Relaxed surfaces of MgTe4Li6 (R-3m)

Miller indices refer to the conventional cell with roughly a = 4.5 Å, c = 43.2 Å. A slab's termination, or an adsorbate's site, needn't be the most stable one. Unless it was free, the lattice is the bulk crystal's, which may come from another functional.

A (01-15) slab (18 Li, 3 Mg and 12 Te atoms), relaxed in r2SCAN+rVV10:
33
Lattice="4.4808 0 0 2.2404 15.9765 0 0 0 24.0282" pbc="T T F"
Li 2.237 13.001 7.388
Li 2.236 1.076 7.56
Li 4.484 5.162 7.909
Te 4.478 11.584 8.036
Te 2.234 15.647 8.175
Te 2.245 3.705 8.408
Mg 2.24 9.739 8.876
Te 4.482 7.73 8.985
Li 4.476 14.245 9.114
Li 4.483 2.287 9.325
Li 2.241 6.254 9.639
Li 4.479 11.608 10.802
Li 2.236 15.517 10.994
Li 2.245 3.482 11.221
Te 2.239 10.18 11.67
Te 4.475 14.141 11.918
Mg 4.481 8.122 12.014
Te 4.487 2.102 12.11
Te 2.242 6.064 12.358
Li 2.236 12.762 12.807
Li 2.245 0.727 13.034
Li 4.482 4.636 13.226
Li 2.239 9.99 14.389
Li 4.479 13.957 14.703
Li 4.486 1.999 14.914
Te 4.48 8.514 15.043
Mg 2.241 6.505 15.153
Te 2.236 12.539 15.62
Te 2.247 0.597 15.853
Te 4.484 4.66 15.993
Li 4.477 11.082 16.119
Li 2.245 15.168 16.468
Li 2.243 3.243 16.64

A (0001) slab (6 Li, 1 Mg and 4 Te atoms), relaxed in r2SCAN+rVV10:
11
Lattice="4.4808 0 0 -2.2404 3.8805 0 0 0 27.0848" pbc="T T F"
Li 0 0 7.382
Te 2.24 1.294 8.096
Li 0 2.587 9.127
Li 2.24 1.294 10.912
Te 0 2.587 11.924
Mg 0 0 13.542
Te 2.24 1.294 15.161
Li 0 2.587 16.173
Li 2.24 1.294 17.957
Te 0 2.587 18.989
Li 0 0 19.703

A (01-18) slab (24 Li, 4 Mg and 16 Te atoms), relaxed in r2SCAN+rVV10:
44
Lattice="4.4808 0 0 0 17.9025 0 0 0 26.8432" pbc="T T F"
Li 0 2.552 7.227
Te 2.24 1.031 7.462
Li 0 17.583 8.016
Li 2.24 10.114 8.268
Te 0 8.639 8.681
Te 0 4.727 8.909
Mg 2.24 6.67 9.178
Li 0 13.97 9.248
Li 2.24 3.124 9.273
Te 2.24 12.531 9.581
Li 2.24 0.159 10.1
Li 0 10.978 10.242
Te 0 16.411 10.538
Li 2.24 14.878 11.172
Li 0 8.079 11.395
Te 2.24 2.365 11.934
Mg 0 4.419 11.877
Te 2.24 6.544 12.009
Li 0 0.81 12.207
Li 2.24 11.875 12.317
Te 0 10.363 12.976
Li 0 15.696 13.284
Li 2.24 8.852 13.559
Te 2.24 14.185 13.867
Li 0 12.673 14.526
Li 2.24 5.836 14.636
Te 0 0.102 14.834
Te 0 4.281 14.909
Mg 2.24 2.227 14.966
Li 2.24 16.469 15.448
Li 0 9.67 15.671
Te 2.24 8.137 16.305
Li 2.24 13.571 16.601
Li 0 6.486 16.743
Te 0 12.017 17.262
Li 0 3.522 17.57
Li 2.24 10.578 17.595
Mg 0 17.878 17.666
Te 2.24 1.918 17.934
Te 2.24 15.909 18.162
Li 0 14.434 18.575
Li 2.24 6.965 18.827
Te 0 5.614 19.382
Li 2.24 4.094 19.616

A (0 1 -1 11) slab (24 Li, 4 Mg and 16 Te atoms), relaxed in r2SCAN+rVV10:
44
Lattice="4.4808 0 0 2.2404 20.3929 0 0 0 24.8729" pbc="T T F"
Li 4.481 4.575 7.082
Te 2.24 3.039 7.239
Li 4.481 1.648 7.706
Te 4.481 12.98 8.156
Li 2.24 11.568 8.426
Li 2.24 18.376 8.501
Te 4.481 16.901 8.6
Mg 2.24 14.873 8.758
Te 4.481 6.677 8.875
Li 2.24 8.119 8.975
Li 2.24 4.995 9.194
Li 2.24 1.89 9.779
Te 4.481 0.229 10.116
Li 4.481 19.01 10.502
Te 2.24 10.23 10.797
Li 4.481 8.648 10.884
Mg 4.481 12.314 11.011
Li 4.481 15.963 11.199
Li 4.481 5.467 11.396
Te 2.24 14.338 11.544
Te 2.24 3.852 11.771
Li 4.481 2.267 12.107
Li 2.24 19.566 12.766
Te 4.481 17.981 13.102
Te 4.481 7.495 13.329
Li 2.24 16.367 13.477
Li 2.24 5.87 13.674
Mg 2.24 9.519 13.862
Li 2.24 13.185 13.989
Te 4.481 11.603 14.076
Li 2.24 2.823 14.371
Te 4.481 1.211 14.757
Li 4.481 19.943 15.094
Li 4.481 16.838 15.679
Li 4.481 13.714 15.898
Te 2.24 15.157 15.998
Mg 4.481 6.96 16.115
Te 2.24 4.932 16.273
Li 4.481 3.457 16.372
Li 4.481 10.265 16.446
Te 2.24 8.854 16.717
Li 2.24 20.185 17.167
Te 4.481 18.795 17.633
Li 2.24 17.258 17.791

A (0 1 -1 11) slab (24 Li, 4 Mg and 16 Te atoms), relaxed in r2SCAN+rVV10 with the first 20 atoms held:
44
Lattice="4.4808 0 0 2.2404 20.3929 0 0 0 27.0042" pbc="T T F"
Te 4.481 7.125 11.258
Li 2.24 5.524 11.505
Te 2.24 17.06 11.906
Li 2.24 2.413 12.086
Li 4.481 15.445 12.139
Mg 4.481 19.126 12.112
Te 4.481 0.798 12.318
Li 4.481 12.334 12.72
Te 2.24 10.733 12.967
Li 4.481 9.138 13.219
Li 4.481 6.012 13.785
Te 2.24 4.417 14.038
Li 4.481 2.817 14.284
Te 4.481 14.353 14.686
Li 2.24 12.738 14.919
Mg 2.24 16.418 14.892
Li 2.24 20.099 14.865
Te 4.481 18.484 15.098
Li 2.24 9.626 15.5
Te 4.481 8.026 15.746
Li 4.481 17.81 7.233
Te 2.24 16.279 7.314
Li 4.481 14.83 7.723
Te 4.481 19.844 9.111
Li 2.24 18.172 9.329
Te 2.24 3.439 9.521
Li 4.481 4.962 9.461
Mg 4.481 1.347 9.571
Li 2.24 15.16 9.845
Te 4.481 13.473 10.144
Li 2.24 12.156 10.609
Li 2.24 8.6 11.208
Li 2.24 6.551 15.796
Li 2.24 2.995 16.395
Te 4.481 1.677 16.86
Li 4.481 20.384 17.159
Mg 4.481 13.803 17.433
Li 4.481 10.189 17.543
Te 2.24 11.712 17.483
Li 4.481 17.372 17.676
Te 2.24 15.7 17.893
Li 4.481 0.321 19.281
Te 4.481 19.265 19.69
Li 2.24 17.734 19.771

A (01-15) slab (30 Li, 5 Mg and 20 Te atoms), relaxed in r2SCAN+rVV10 with the first 21 atoms held:
55
Lattice="4.4808 0 0 2.2404 15.9765 0 0 0 31.1249" pbc="T T F"
Te 4.481 2.122 12.187
Te 2.24 6.114 12.54
Li 2.24 12.707 12.629
Li 2.24 0.715 12.979
Li 4.481 4.681 13.32
Li 2.24 9.992 14.257
Li 4.481 13.958 14.598
Li 4.481 1.966 14.947
Te 4.481 8.559 15.037
Te 2.24 12.551 15.389
Mg 2.24 6.551 15.562
Te 2.24 0.552 15.736
Te 4.481 4.543 16.088
Li 4.481 11.136 16.178
Li 2.24 15.121 16.527
Li 2.24 3.11 16.868
Li 4.481 8.421 17.805
Li 2.24 12.387 18.146
Li 2.24 0.395 18.496
Te 2.24 6.988 18.585
Te 4.481 10.98 18.938
Li 2.238 12.994 7.352
Li 2.235 1.104 7.584
Li 4.483 5.134 7.964
Te 4.478 11.549 7.963
Te 2.234 15.657 8.146
Te 2.243 3.703 8.509
Mg 2.24 9.699 8.814
Te 4.481 7.69 9.001
Li 4.476 14.236 9.044
Li 4.481 2.283 9.389
Li 2.241 6.235 9.766
Li 4.48 11.579 10.724
Li 2.237 15.533 10.96
Li 2.24 3.529 11.327
Te 2.24 10.148 11.591
Te 4.477 14.136 11.822
Mg 4.481 8.063 12.002
Mg 4.481 5.039 19.123
Te 2.244 14.943 19.303
Te 2.241 2.954 19.534
Li 2.24 9.573 19.798
Li 4.484 13.545 20.165
Li 4.481 1.523 20.4
Li 2.24 6.867 21.359
Li 4.481 10.82 21.736
Te 4.481 5.412 22.124
Li 2.245 14.842 22.081
Mg 2.241 3.403 22.311
Te 2.238 9.399 22.616
Te 4.488 13.422 22.978
Te 4.483 1.553 23.162
Li 4.479 7.968 23.16
Li 2.246 11.998 23.541
Li 2.243 0.109 23.773
